Relaxed structures from a DFT study of P at the coincidence interface of Rh(111) with N-terminated TiN(111)

They can include metastable forms and reference structures, such as a clean host or a free molecule. Learned potentials proposed many of the starting structures, and made any amorphous part.

A periodic cell (N52PRh95Ti39), relaxed in r2SCAN with the first 42 atoms held:
187
Lattice="10.7495 0 0 -5.3747 9.3093 0 -5.3747 3.1031 21.6533" pbc="T T T"
Ti 5.374 3.112 17.783
Ti -2.484 3.81 17.783
Ti 0.38 4.551 17.793
Ti 3.301 5.223 17.793
Ti -4.519 5.936 17.786
Ti -1.626 6.723 17.834
Ti 1.259 7.416 17.793
Ti -6.606 8.067 17.834
Ti -0.823 9.596 17.786
Ti -8.7 10.267 17.783
Ti -5.842 10.967 17.786
Ti -2.952 11.709 17.834
Ti -3.728 8.833 17.927
N 0.761 2.892 18.72
N 3.7 3.566 18.724
N -1.254 5.034 18.724
N 1.647 5.73 18.673
N -6.202 6.382 18.72
N -0.368 7.916 18.72
N 2.494 8.59 18.724
N -3.282 7.118 18.843
N -5.437 9.304 18.843
N -2.466 10.077 18.843
N -4.146 4.289 18.853
N 0.416 10.743 18.853
N -7.455 11.467 18.853
Rh -2.357 3.338 20.601
Rh 0.396 3.372 20.629
Rh 3.08 3.438 20.626
Rh -5.03 3.458 20.601
Rh -1.055 5.634 20.626
Rh -6.436 5.826 20.629
Rh -3.788 5.757 20.551
Rh -2.447 7.959 20.623
Rh 0.23 7.992 20.629
Rh -7.835 8.117 20.626
Rh -5.126 8.16 20.623
Rh -1.035 10.319 20.551
Rh -9.172 10.393 20.601
Rh -6.362 10.422 20.551
Rh -3.612 10.38 20.623
Rh 1.647 5.73 20.652
Rh 2.971 1.826 1.139
Rh 0.289 1.857 1.139
Rh 1.607 4.162 1.131
Rh -2.4 6.534 1.139
Rh 0.306 6.548 1.13
Rh 3.023 6.48 1.131
Rh 5.677 6.491 1.139
Rh -1.031 8.842 1.139
Rh 4.364 8.83 1.139
Rh 5.683 1.846 1.159
Rh 8.367 1.858 1.16
Rh 4.319 4.139 1.155
Rh -1.068 4.21 1.154
Rh 7.013 4.176 1.16
Rh -3.73 8.834 1.165
Rh 1.685 8.84 1.154
Rh -1.042 1.07 3.335
Rh 1.641 1.077 3.341
Rh 4.327 1.079 3.334
Rh 7.021 1.071 3.344
Rh -2.382 3.408 3.344
Rh 0.302 3.406 3.323
Rh 2.98 3.403 3.337
Rh 5.67 3.405 3.344
Rh -3.725 5.734 3.335
Rh -1.039 5.739 3.336
Rh 1.645 5.731 3.326
Rh 4.33 5.73 3.323
Rh -5.072 8.054 3.341
Rh -2.383 8.062 3.341
Rh 0.303 8.056 3.322
Rh 2.993 8.051 3.336
Rh -1.048 2.619 5.527
Rh 1.636 2.622 5.527
Rh 4.332 2.628 5.542
Rh 7.019 2.627 5.539
Rh -2.388 4.953 5.541
Rh 0.295 4.955 5.51
Rh 2.99 4.95 5.511
Rh 5.684 4.954 5.527
Rh -3.723 7.283 5.541
Rh -1.043 7.291 5.526
Rh 1.647 7.287 5.51
Rh 4.339 7.279 5.526
Rh -5.077 9.602 5.54
Rh -2.391 9.615 5.54
Rh 0.296 9.619 5.528
Rh 2.987 9.611 5.542
Rh 0.311 1.817 7.723
Rh 8.36 1.807 7.74
Rh 2.977 1.881 7.733
Rh 5.635 1.877 7.74
Rh -1.015 4.149 7.706
Rh -3.692 4.201 7.739
Rh 1.641 4.197 7.692
Rh 4.34 4.221 7.706
Rh -5.05 6.535 7.723
Rh -2.359 6.501 7.734
Rh 0.312 6.5 7.689
Rh 2.972 6.5 7.692
Rh -3.731 8.833 7.716
Rh -1.081 8.842 7.723
Rh 1.602 8.824 7.707
Rh 4.312 8.812 7.734
Rh -2.322 3.299 9.899
Rh 0.362 3.328 9.876
Rh 5.731 3.514 9.897
Rh 3.006 3.573 9.89
Rh -0.904 5.626 9.89
Rh 4.359 5.824 9.877
Rh -2.418 8.008 9.921
Rh 0.206 8.037 9.876
Rh 2.832 7.997 9.89
Rh -5.105 8.111 9.921
Rh -3.673 10.384 9.92
Rh 1.517 10.382 9.902
Rh -3.634 5.695 9.973
Rh -6.496 10.322 9.972
Rh -1.064 10.485 9.969
P 1.652 5.737 10.073
N -2.022 2.156 11.678
N -4.172 4.342 11.677
N -3.31 7.17 11.659
N -5.379 9.306 11.66
N -2.494 10.03 11.659
N 0.387 10.698 11.68
N 0.813 2.889 11.792
N 3.654 3.561 11.806
N -1.236 5.079 11.807
N 1.647 5.731 11.787
N 4.525 6.432 11.793
N -0.397 7.875 11.792
N 2.523 8.555 11.808
Ti 7.023 2.629 12.601
Ti 4.115 1.871 12.728
Ti -0.841 3.39 12.674
Ti 4.92 4.748 12.673
Ti -2.929 5.524 12.731
Ti -4.973 7.649 12.73
Ti -2.079 8.35 12.73
Ti 0.862 9.059 12.676
Ti -6.995 9.8 12.731
Ti -4.133 10.505 12.728
Ti 2.049 4.021 12.79
Ti -0.035 6.24 12.79
Ti 2.927 6.935 12.79
N 5.374 3.104 14.021
N -2.493 3.817 14.02
N 2.059 10.274 14.021
N 2.47 2.371 14.066
N 0.407 4.538 14.088
N 3.3 5.253 14.088
N -4.549 5.976 14.052
N -1.675 6.698 14.065
N 1.234 7.401 14.088
N -6.603 8.124 14.067
N -3.728 8.834 14.053
N -0.841 9.552 14.052
N -5.792 10.975 14.053
Ti -4.147 4.283 15.23
Ti 0.424 10.746 15.23
Ti -7.46 11.474 15.23
Ti 0.794 2.848 15.266
Ti 3.724 3.558 15.261
Ti -1.273 5.019 15.261
Ti 1.647 5.731 15.277
Ti -6.18 6.432 15.265
Ti -3.298 7.18 15.281
Ti -0.423 7.911 15.265
Ti 2.489 8.616 15.261
Ti -5.376 9.288 15.281
Ti -2.509 10.035 15.281
N 2.057 4.055 16.436
N -0.01 6.214 16.436
N 2.893 6.924 16.436
N -3.728 2.628 16.456
N -0.849 3.338 16.455
N 4.967 4.766 16.456
N -2.908 5.484 16.465
N -4.958 7.645 16.498
N -2.083 8.362 16.497
N 0.822 9.088 16.455
N -7.039 9.799 16.465
N -4.142 10.493 16.497
N -1.237 11.218 16.465

A periodic cell (N52PRh95Ti39), relaxed in r2SCAN with the first 42 atoms held:
187
Lattice="10.7495 0 0 -5.3747 9.3093 0 -5.3747 3.1031 21.6533" pbc="T T T"
Ti 5.374 3.112 17.783
Ti -2.484 3.81 17.783
Ti 0.38 4.551 17.793
Ti 3.301 5.223 17.793
Ti -4.519 5.936 17.786
Ti -1.626 6.723 17.834
Ti 1.259 7.416 17.793
Ti -6.606 8.067 17.834
Ti -0.823 9.596 17.786
Ti -8.7 10.267 17.783
Ti -5.842 10.967 17.786
Ti -2.952 11.709 17.834
Ti -3.728 8.833 17.927
N 0.761 2.892 18.72
N 3.7 3.566 18.724
N -1.254 5.034 18.724
N 1.647 5.73 18.673
N -6.202 6.382 18.72
N -0.368 7.916 18.72
N 2.494 8.59 18.724
N -3.282 7.118 18.843
N -5.437 9.304 18.843
N -2.466 10.077 18.843
N -4.146 4.289 18.853
N 0.416 10.743 18.853
N -7.455 11.467 18.853
Rh -2.357 3.338 20.601
Rh 0.396 3.372 20.629
Rh 3.08 3.438 20.626
Rh -5.03 3.458 20.601
Rh -1.055 5.634 20.626
Rh -6.436 5.826 20.629
Rh -3.788 5.757 20.551
Rh -2.447 7.959 20.623
Rh 0.23 7.992 20.629
Rh -7.835 8.117 20.626
Rh -5.126 8.16 20.623
Rh -1.035 10.319 20.551
Rh -9.172 10.393 20.601
Rh -6.362 10.422 20.551
Rh -3.612 10.38 20.623
Rh 1.647 5.73 20.652
Rh 2.979 1.822 1.135
Rh 0.293 1.855 1.136
Rh 1.614 4.159 1.13
Rh -2.395 6.527 1.141
Rh 0.312 6.543 1.132
Rh 3.029 6.478 1.131
Rh 5.684 6.484 1.136
Rh -1.023 8.837 1.138
Rh 4.369 8.827 1.136
Rh 5.69 1.842 1.157
Rh 8.373 1.855 1.158
Rh 4.324 4.135 1.154
Rh -1.059 4.209 1.156
Rh 7.02 4.172 1.156
Rh -3.721 8.829 1.159
Rh 1.691 8.836 1.154
Rh -1.03 1.062 3.332
Rh 1.652 1.065 3.319
Rh 4.34 1.071 3.331
Rh 7.034 1.064 3.342
Rh -2.371 3.401 3.339
Rh 0.311 3.398 3.317
Rh 2.991 3.396 3.337
Rh 5.682 3.397 3.339
Rh -3.711 5.728 3.335
Rh 1.659 5.726 3.325
Rh 4.342 5.726 3.322
Rh -5.059 8.048 3.324
Rh 0.318 8.05 3.326
Rh 3.005 8.045 3.34
Rh -2.369 8.056 3.338
Rh -1.02 5.732 3.351
Rh -1.036 2.608 5.523
Rh 1.649 2.607 5.505
Rh 4.345 2.621 5.534
Rh 7.033 2.621 5.532
Rh -2.369 4.944 5.536
Rh 0.317 4.938 5.518
Rh 3.013 4.938 5.513
Rh 5.705 4.949 5.514
Rh -3.707 7.273 5.531
Rh -1.022 7.279 5.531
Rh 1.663 7.274 5.522
Rh 4.355 7.266 5.531
Rh -5.061 9.591 5.532
Rh -2.372 9.6 5.528
Rh 0.312 9.611 5.527
Rh 3 9.602 5.542
Rh 0.322 1.81 7.712
Rh 8.366 1.8 7.743
Rh 2.987 1.855 7.699
Rh 5.654 1.866 7.72
Rh -0.998 4.139 7.711
Rh -3.661 4.196 7.712
Rh 1.662 4.156 7.673
Rh 4.33 4.184 7.728
Rh -5.029 6.513 7.717
Rh -2.343 6.492 7.736
Rh 0.324 6.478 7.708
Rh 2.995 6.492 7.699
Rh -3.708 8.814 7.696
Rh -1.053 8.829 7.734
Rh 1.612 8.813 7.72
Rh 4.334 8.802 7.728
Rh -2.265 3.274 9.921
Rh 0.433 3.306 9.87
Rh 5.815 3.511 9.861
Rh -0.971 5.61 9.89
Rh 1.748 5.602 9.874
Rh 4.393 5.833 9.874
Rh -2.393 8.03 9.915
Rh 0.238 7.993 9.879
Rh -5.066 8.119 9.925
Rh 2.896 8.065 9.889
Rh -3.694 10.356 9.889
Rh 1.496 10.374 9.917
Rh -1.133 10.66 9.947
Rh -3.622 5.707 9.961
Rh -6.457 10.31 9.954
P 3.437 3.655 10.081
N -2.024 2.167 11.689
N -4.189 4.354 11.691
N -3.312 7.182 11.66
N -5.383 9.312 11.666
N -2.497 10.053 11.653
N 0.375 10.715 11.694
N 0.815 2.899 11.803
N 3.595 3.573 11.787
N -1.255 5.077 11.793
N 4.541 6.427 11.804
N -0.41 7.907 11.776
N 2.529 8.574 11.792
N 1.654 5.705 11.859
Ti 7.014 2.641 12.59
Ti -0.847 3.396 12.691
Ti 4.944 4.784 12.742
Ti -2.932 5.539 12.739
Ti -0.009 6.243 12.714
Ti 2.901 6.912 12.718
Ti -4.97 7.662 12.733
Ti -2.079 8.364 12.727
Ti 0.862 9.071 12.674
Ti -6.998 9.811 12.736
Ti -4.135 10.518 12.717
Ti 4.116 1.859 12.761
Ti 1.996 4.057 12.848
N 5.366 3.106 14.024
N -2.499 3.823 14.024
N -4.555 5.978 14.048
N -0.847 9.551 14.05
N 2.057 10.28 14.021
N 2.468 2.377 14.076
N 0.38 4.548 14.097
N 3.298 5.253 14.099
N -1.672 6.701 14.061
N 1.232 7.412 14.081
N -6.614 8.125 14.068
N -3.733 8.84 14.056
N -5.793 10.979 14.057
Ti -4.145 4.28 15.237
Ti 0.422 10.753 15.231
Ti -7.466 11.476 15.232
Ti 0.792 2.841 15.278
Ti 3.718 3.557 15.277
Ti -1.264 5.028 15.256
Ti 1.646 5.744 15.276
Ti -6.194 6.441 15.261
Ti -3.322 7.174 15.282
Ti -0.438 7.918 15.252
Ti 2.49 8.617 15.255
Ti -5.374 9.303 15.285
Ti -2.513 10.03 15.287
N 2.055 4.058 16.441
N -0.016 6.218 16.437
N 2.889 6.933 16.44
N -3.728 2.628 16.462
N -0.852 3.342 16.457
N 4.961 4.769 16.455
N -2.912 5.487 16.463
N -4.961 7.649 16.499
N -2.085 8.359 16.496
N 0.82 9.086 16.451
N -7.043 9.799 16.463
N -4.147 10.492 16.504
N -1.241 11.22 16.468

A periodic cell (N52PRh95Ti39), relaxed in r2SCAN with the first 42 atoms held:
187
Lattice="10.7495 0 0 -5.3747 9.3093 0 -5.3747 3.1031 21.6533" pbc="T T T"
Ti 5.374 3.112 17.783
Ti -2.484 3.81 17.783
Ti 0.38 4.551 17.793
Ti 3.301 5.223 17.793
Ti -4.519 5.936 17.786
Ti -1.626 6.723 17.834
Ti 1.259 7.416 17.793
Ti -6.606 8.067 17.834
Ti -0.823 9.596 17.786
Ti -8.7 10.267 17.783
Ti -5.842 10.967 17.786
Ti -2.952 11.709 17.834
Ti -3.728 8.833 17.927
N 0.761 2.892 18.72
N 3.7 3.566 18.724
N -1.254 5.034 18.724
N 1.647 5.73 18.673
N -6.202 6.382 18.72
N -0.368 7.916 18.72
N 2.494 8.59 18.724
N -3.282 7.118 18.843
N -5.437 9.304 18.843
N -2.466 10.077 18.843
N -4.146 4.289 18.853
N 0.416 10.743 18.853
N -7.455 11.467 18.853
Rh -2.357 3.338 20.601
Rh 0.396 3.372 20.629
Rh 3.08 3.438 20.626
Rh -5.03 3.458 20.601
Rh -1.055 5.634 20.626
Rh -6.436 5.826 20.629
Rh -3.788 5.757 20.551
Rh -2.447 7.959 20.623
Rh 0.23 7.992 20.629
Rh -7.835 8.117 20.626
Rh -5.126 8.16 20.623
Rh -1.035 10.319 20.551
Rh -9.172 10.393 20.601
Rh -6.362 10.422 20.551
Rh -3.612 10.38 20.623
Rh 1.647 5.73 20.652
Rh 2.976 1.832 1.133
Rh 0.295 1.859 1.145
Rh 1.614 4.167 1.133
Rh -2.396 6.536 1.133
Rh 3.026 6.486 1.133
Rh 5.681 6.493 1.138
Rh 0.311 6.552 1.129
Rh -1.025 8.848 1.139
Rh 4.365 8.834 1.137
Rh 5.686 1.853 1.155
Rh 8.366 1.86 1.165
Rh 4.322 4.146 1.156
Rh -1.06 4.219 1.161
Rh 7.016 4.179 1.158
Rh -3.726 8.836 1.156
Rh 1.69 8.844 1.152
Rh -1.034 1.078 3.332
Rh 1.653 1.083 3.325
Rh 4.336 1.086 3.329
Rh 7.025 1.079 3.343
Rh -2.373 3.414 3.343
Rh 0.315 3.412 3.327
Rh 2.99 3.412 3.341
Rh 5.681 3.415 3.345
Rh -3.715 5.745 3.335
Rh -1.03 5.744 3.335
Rh 1.652 5.74 3.331
Rh 4.337 5.744 3.331
Rh -5.062 8.067 3.328
Rh -2.373 8.07 3.324
Rh 0.308 8.066 3.324
Rh 2.999 8.061 3.341
Rh -1.035 2.63 5.527
Rh 1.656 2.629 5.534
Rh 4.35 2.635 5.533
Rh 7.034 2.64 5.537
Rh -2.373 4.966 5.535
Rh 0.307 4.957 5.518
Rh 3.003 4.964 5.525
Rh 5.699 4.966 5.529
Rh -3.708 7.299 5.529
Rh -1.029 7.301 5.526
Rh 1.65 7.304 5.52
Rh 4.35 7.299 5.533
Rh -5.06 9.623 5.534
Rh -2.358 9.611 5.53
Rh 0.296 9.621 5.525
Rh 2.995 9.629 5.538
Rh 0.335 1.841 7.724
Rh 8.368 1.832 7.732
Rh 3.03 1.853 7.723
Rh 5.668 1.906 7.731
Rh -3.675 4.235 7.739
Rh -1.002 4.165 7.707
Rh 1.667 4.205 7.705
Rh 4.363 4.239 7.714
Rh -2.333 6.535 7.707
Rh 0.308 6.511 7.693
Rh 2.991 6.537 7.705
Rh -5.04 6.56 7.725
Rh 4.326 8.844 7.724
Rh -3.695 8.855 7.687
Rh 1.566 8.856 7.702
P -1.087 8.986 8.097
Rh -2.317 3.333 9.89
Rh 0.393 3.367 9.886
Rh 3.081 3.496 9.888
Rh 5.767 3.573 9.928
Rh -1.005 5.656 9.885
Rh 1.665 5.753 9.864
Rh 4.359 5.858 9.882
Rh -2.399 8.068 9.862
Rh 0.225 8.056 9.875
Rh 2.902 8.109 9.883
Rh -5.086 8.155 9.92
Rh -6.464 10.371 9.948
Rh -3.658 10.409 9.923
Rh 1.554 10.429 9.9
Rh -3.649 5.794 9.959
Rh -1.027 10.511 9.976
N -2.026 2.154 11.68
N -4.184 4.323 11.707
N -3.326 7.149 11.684
N -5.381 9.297 11.673
N -2.506 10.02 11.68
N 0.377 10.692 11.689
N 0.794 2.869 11.792
N 3.658 3.535 11.803
N -1.264 5.073 11.793
N 1.64 5.729 11.843
N 4.538 6.415 11.801
N -0.42 7.896 11.781
N 2.524 8.569 11.797
Ti 7.016 2.617 12.603
Ti -0.854 3.39 12.683
Ti 2.027 4.043 12.725
Ti 4.908 4.726 12.694
Ti -2.948 5.511 12.738
Ti -0.02 6.237 12.716
Ti 2.905 6.909 12.724
Ti -4.978 7.638 12.731
Ti -2.098 8.342 12.729
Ti 0.858 9.058 12.685
Ti -6.993 9.799 12.729
Ti -4.138 10.498 12.732
Ti 4.105 1.859 12.76
N 5.367 3.095 14.031
N -2.499 3.81 14.025
N 2.054 10.269 14.023
N 2.463 2.373 14.07
N 0.396 4.534 14.083
N 3.297 5.245 14.087
N -4.556 5.972 14.063
N -1.674 6.69 14.067
N 1.229 7.402 14.082
N -6.615 8.116 14.069
N -3.734 8.827 14.061
N -0.849 9.541 14.057
N -5.796 10.969 14.056
Ti -4.152 4.275 15.237
Ti 0.418 10.743 15.236
Ti -7.465 11.468 15.234
Ti 0.796 2.844 15.261
Ti 3.712 3.553 15.264
Ti -1.276 5.021 15.259
Ti 1.64 5.728 15.259
Ti -6.189 6.434 15.264
Ti -3.313 7.174 15.29
Ti -0.429 7.905 15.259
Ti 2.49 8.611 15.259
Ti -5.374 9.294 15.287
Ti -2.509 10.018 15.292
N 2.053 4.053 16.435
N -0.013 6.209 16.433
N 2.889 6.922 16.434
N -3.73 2.624 16.462
N -0.849 3.337 16.453
N 4.959 4.765 16.454
N -2.909 5.481 16.466
N -4.963 7.642 16.499
N -2.086 8.357 16.499
N 0.821 9.081 16.454
N -7.043 9.794 16.465
N -4.145 10.492 16.499
N -1.243 11.217 16.467

A periodic cell (N52PRh96Ti39), relaxed in r2SCAN with the first 42 atoms held:
188
Lattice="10.7495 0 0 -5.3747 9.3093 0 -5.3747 3.1031 21.6533" pbc="T T T"
Ti 5.374 3.112 17.783
Ti -2.484 3.81 17.783
Ti 0.38 4.551 17.793
Ti 3.301 5.223 17.793
Ti -4.519 5.936 17.786
Ti -1.626 6.723 17.834
Ti 1.259 7.416 17.793
Ti -6.606 8.067 17.834
Ti -0.823 9.596 17.786
Ti -8.7 10.267 17.783
Ti -5.842 10.967 17.786
Ti -2.952 11.709 17.834
Ti -3.728 8.833 17.927
N 0.761 2.892 18.72
N 3.7 3.566 18.724
N -1.254 5.034 18.724
N 1.647 5.73 18.673
N -6.202 6.382 18.72
N -0.368 7.916 18.72
N 2.494 8.59 18.724
N -3.282 7.118 18.843
N -5.437 9.304 18.843
N -2.466 10.077 18.843
N -4.146 4.289 18.853
N 0.416 10.743 18.853
N -7.455 11.467 18.853
Rh -2.357 3.338 20.601
Rh 0.396 3.372 20.629
Rh 3.08 3.438 20.626
Rh -5.03 3.458 20.601
Rh -1.055 5.634 20.626
Rh -6.436 5.826 20.629
Rh -3.788 5.757 20.551
Rh -2.447 7.959 20.623
Rh 0.23 7.992 20.629
Rh -7.835 8.117 20.626
Rh -5.126 8.16 20.623
Rh -1.035 10.319 20.551
Rh -9.172 10.393 20.601
Rh -6.362 10.422 20.551
Rh -3.612 10.38 20.623
Rh 1.647 5.73 20.652
Rh 2.971 1.826 1.124
Rh 5.684 1.845 1.145
Rh 0.289 1.861 1.127
Rh 8.367 1.859 1.145
Rh 4.317 4.141 1.139
Rh -1.066 4.212 1.139
Rh 1.61 4.165 1.121
Rh 7.012 4.176 1.145
Rh -2.398 6.534 1.124
Rh 0.307 6.545 1.12
Rh 3.019 6.482 1.12
Rh 5.676 6.49 1.126
Rh -3.73 8.834 1.149
Rh -1.028 8.841 1.127
Rh 1.686 8.838 1.139
Rh 4.364 8.83 1.124
Rh -1.035 1.071 3.306
Rh 1.644 1.076 3.311
Rh 4.325 1.074 3.307
Rh 7.021 1.068 3.312
Rh -2.378 3.411 3.312
Rh 0.309 3.407 3.304
Rh 2.978 3.406 3.313
Rh 5.668 3.408 3.312
Rh -3.728 5.741 3.307
Rh -1.036 5.742 3.314
Rh 1.646 5.732 3.318
Rh 4.328 5.737 3.304
Rh 2.994 8.049 3.313
Rh -5.071 8.059 3.311
Rh -2.386 8.061 3.311
Rh 0.301 8.051 3.303
Rh -1.034 2.646 5.474
Rh 1.64 2.627 5.504
Rh 4.318 2.642 5.476
Rh 7.02 2.629 5.476
Rh -2.369 4.961 5.476
Rh 0.303 4.957 5.501
Rh 2.986 4.957 5.501
Rh 5.657 4.954 5.476
Rh -3.729 7.285 5.507
Rh -1.04 7.289 5.504
Rh 1.645 7.282 5.5
Rh 4.335 7.28 5.503
Rh -5.073 9.61 5.508
Rh -2.387 9.611 5.508
Rh 0.311 9.596 5.475
Rh 2.983 9.594 5.477
Rh -2.245 1.759 7.6
Rh 5.524 1.781 7.601
Rh -3.719 4.351 7.602
Rh 0.341 1.839 7.702
Rh 2.955 1.874 7.689
Rh -1.014 4.163 7.709
Rh 1.648 4.188 7.686
Rh 4.332 4.217 7.708
Rh -2.352 6.529 7.689
Rh 0.303 6.504 7.686
Rh 2.981 6.509 7.686
Rh 5.67 6.551 7.702
Rh -3.729 8.835 7.676
Rh -1.075 8.811 7.702
Rh 1.616 8.82 7.709
Rh 4.333 8.796 7.688
P 7.022 2.628 8.921
Rh 0.398 3.349 9.878
Rh 3.004 3.456 9.874
Rh -1.004 5.695 9.874
Rh 1.646 5.732 9.851
Rh -3.685 5.783 9.895
Rh 4.333 5.848 9.877
Rh -2.424 8.017 9.918
Rh 0.204 8.005 9.878
Rh 2.937 8.047 9.874
Rh -5.095 8.122 9.918
Rh -6.402 10.329 9.892
Rh -3.669 10.378 9.919
Rh -1.101 10.405 9.894
Rh -2.188 3.411 10.238
Rh 5.576 3.582 10.232
Rh 1.55 10.214 10.237
N -3.301 7.17 11.666
N -5.384 9.294 11.669
N -2.501 10.036 11.667
N -2.031 2.148 11.825
N 0.788 2.884 11.806
N 3.693 3.554 11.785
N -4.165 4.337 11.825
N -1.262 5.046 11.785
N 1.646 5.73 11.838
N 4.539 6.411 11.807
N -0.39 7.897 11.805
N 2.507 8.591 11.786
N 0.382 10.706 11.824
Ti 7.02 2.627 12.726
Ti 2.046 4.049 12.722
Ti -0.012 6.225 12.723
Ti 2.901 6.919 12.724
Ti -4.976 7.647 12.732
Ti -2.079 8.346 12.732
Ti -4.133 10.506 12.73
Ti 4.097 1.856 12.751
Ti -0.828 3.391 12.775
Ti 4.908 4.758 12.775
Ti -2.935 5.543 12.751
Ti 0.855 9.043 12.777
Ti -6.976 9.79 12.751
N 2.466 2.38 14.072
N 5.362 3.098 14.075
N -2.492 3.828 14.074
N 0.409 4.538 14.093
N 3.297 5.254 14.093
N -4.552 5.984 14.076
N -1.665 6.695 14.072
N 1.232 7.397 14.093
N -6.612 8.115 14.073
N -3.729 8.833 14.059
N -0.849 9.545 14.076
N 2.068 10.265 14.075
N -5.784 10.971 14.077
Ti 0.809 2.846 15.274
Ti 3.715 3.554 15.277
Ti -4.14 4.29 15.269
Ti -1.273 5.027 15.277
Ti 1.646 5.73 15.262
Ti -6.188 6.446 15.273
Ti -3.313 7.181 15.29
Ti -0.432 7.897 15.273
Ti 2.497 8.61 15.276
Ti -5.366 9.299 15.29
Ti -2.505 10.018 15.29
Ti 0.411 10.749 15.268
Ti -7.458 11.462 15.269
N 2.056 4.054 16.443
N -0.011 6.214 16.443
N 2.893 6.924 16.443
N -3.728 2.627 16.479
N -0.842 3.342 16.463
N 4.958 4.77 16.463
N -2.905 5.489 16.477
N -4.959 7.646 16.504
N -2.085 8.36 16.504
N 0.822 9.079 16.463
N -7.037 9.793 16.477
N -4.142 10.493 16.504
N -1.244 11.219 16.478
